Relaxed structures from a DFT study of the aqueous cleavage of the Si-O bond of Si(OH)3-OSiH3 (a cluster model of SiO2) by water (helped by NH4⁺); 3 further explicit waters

They can include metastable forms and fragments. Learned potentials proposed many of the starting structures.

The reactants' complex (18 H, 1 N, 8 O and 2 Si atoms, charge +1, singlet), relaxed in B3LYP-D4 in a continuum of water:
29
pbc="F F F"
O 0.003 2.289 0.39
Si 0.337 0.911 1.232
O 1.452 0.169 0.304
O -0.981 -0.017 1.469
O 0.903 1.31 2.696
Si 1.113 0.97 4.293
O 1.476 -2.468 0.148
N 0.941 0.053 -2.537
O -1.348 1.686 -2.008
O -2.245 -0.64 -0.863
O -0.388 -2.385 -1.851
H -0.416 3.025 0.863
H 1.495 -0.833 0.331
H -1.496 -0.296 0.669
H 1.385 2.243 4.999
H 2.264 0.049 4.456
H -0.11 0.339 4.842
H 1.132 -2.922 0.933
H 0.776 -2.573 -0.543
H -2.096 0.2 -1.362
H 1.622 0.177 -3.292
H 0.153 0.721 -2.635
H 0.558 -0.914 -2.535
H -1.854 2.386 -2.447
H -0.945 2.094 -1.21
H -0.73 -3.136 -2.357
H -3.204 -0.778 -0.843
H -1.175 -1.879 -1.53
H 1.377 0.218 -1.611

The products' complex (18 H, 1 N, 8 O and 2 Si atoms, charge +1, singlet), relaxed in B3LYP-D4 in a continuum of water:
29
pbc="F F F"
O 0.448 1.357 -0.987
Si -1.083 1.698 -0.531
O -1.395 3.296 -0.387
O -1.978 1.016 -1.739
O 2.051 0.852 1.09
Si 1.839 1.641 2.537
O 1.552 -1.743 0.881
N 1.03 -1.324 -1.904
O -1.768 -1.792 -1.623
O -1.436 1.111 0.943
O -1.156 -1.596 1.04
H 1.108 1.253 -0.249
H 0.582 -1.811 1.069
H -2.903 1.295 -1.83
H 1.292 2.98 2.22
H 0.9 0.889 3.404
H 3.136 1.792 3.241
H 1.948 -0.143 1.074
H 1.99 -2.414 1.426
H 1.427 -1.658 -1.005
H 0.946 -0.292 -1.845
H 1.621 -1.601 -2.693
H 0.071 -1.709 -2.004
H -2.006 -0.854 -1.794
H -2.451 -2.329 -2.052
H -1.353 0.132 1.073
H -1.228 3.876 -1.145
H -1.472 -1.827 0.132
H -1.714 -2.093 1.657

An intermediate (18 H, 1 N, 8 O and 2 Si atoms, charge +1, singlet), relaxed in B3LYP-D4 in a continuum of water:
29
pbc="F F F"
O -0.548 -0.523 0.877
Si 0.921 0.243 0.525
O 0.935 1.896 0.15
O 2.337 -0.652 0.393
O 1.231 0.56 2.208
Si 2.366 0.118 3.289
O -1.643 0.863 -2.116
N -0.461 -2.655 -1.496
O 0.505 -0.094 -1.227
O -2.974 -0.398 -0.316
O -1.089 3.177 -1.147
H -0.697 -0.564 1.833
H 1.185 2.428 0.921
H 2.494 -1.079 -0.46
H 2.436 -1.358 3.469
H 2.012 0.72 4.602
H 3.724 0.601 2.919
H -0.724 0.455 -1.8
H -2.312 0.392 -1.504
H -0.167 -3.207 -0.682
H -0.036 -1.689 -1.445
H -2.12 -0.543 0.169
H -0.162 -3.134 -2.353
H -1.484 -2.576 -1.493
H 1.201 0.158 -1.852
H -1.716 3.522 -0.492
H -3.297 -1.28 -0.56
H -0.341 2.788 -0.622
H -1.575 1.831 -1.791

An intermediate (18 H, 1 N, 8 O and 2 Si atoms, charge +1, singlet), relaxed in B3LYP-D4 in a continuum of water:
29
pbc="F F F"
O 0.673 0.701 -1.36
Si -0.531 1.168 -0.305
O -0.707 2.781 0.049
O -1.817 0.994 -1.423
O 0.93 1.351 1.075
Si 1.087 2.625 2.167
O 2.45 -0.699 1.363
N 0.213 -2.126 -1.849
O 0.32 -2.326 1.018
O -1.137 0.008 0.737
O -2.503 -1.508 -2.314
H 1.585 0.832 -1.063
H 2.855 -0.747 2.243
H -1.756 1.532 -2.226
H 1.538 3.852 1.482
H -0.18 2.844 2.894
H 2.134 2.175 3.116
H 1.544 0.541 1.22
H 1.785 -1.433 1.332
H 0.317 -2.47 -0.876
H 0.586 -1.159 -1.883
H 0.713 -2.733 -2.506
H -0.805 -2.077 -2.085
H -0.019 -2.968 1.66
H -0.282 -1.545 1.06
H -2.004 -0.328 0.462
H -1.498 3.206 -0.314
H -3.142 -1.9 -1.699
H -2.347 -0.591 -1.977
